Relaxed structures from a DFT study of gaseous MoF3(NH2); name: amidotrifluoromolybdenum

They can include metastable forms and fragments. An ion may have rearranged or come apart. Learned potentials proposed many of the starting structures.

The neutral form of MoF3(NH2) (3 F, 2 H, 1 Mo and 1 N atoms, triplet), relaxed in ωB97X-D3(BJ):
7
pbc="F F F"
Mo -0.057 0.739 0.126
F 1.632 0.469 0.899
F -1.217 1.332 1.458
F 0.17 1.884 -1.326
N -0.178 -1.11 -0.307
H 0.58 -1.734 -0.061
H -0.931 -1.58 -0.789

The cation of MoF3(NH2) (3 F, 2 H, 1 Mo and 1 N atoms, charge +1, doublet), relaxed in ωB97X-D3(BJ):
7
pbc="F F F"
Mo 0.133 0.75 0.145
F 1.865 0.844 0.583
F -1.155 1.252 1.28
F -0.155 1.371 -1.513
N -0.167 -1.039 -0.109
H -0.074 -1.745 0.621
H -0.448 -1.434 -1.008

The anion of MoF3(NH2) (3 F, 2 H, 1 Mo and 1 N atoms, charge -1, quartet), relaxed in ωB97X-D3(BJ):
7
pbc="F F F"
Mo 0.066 0.579 0.539
F 1.94 0.011 1.019
F -1.887 1.064 0.476
F 0.635 2.379 0.103
N -0.235 -1.099 -0.422
H 0.535 -1.686 -0.716
H -1.053 -1.247 -0.999
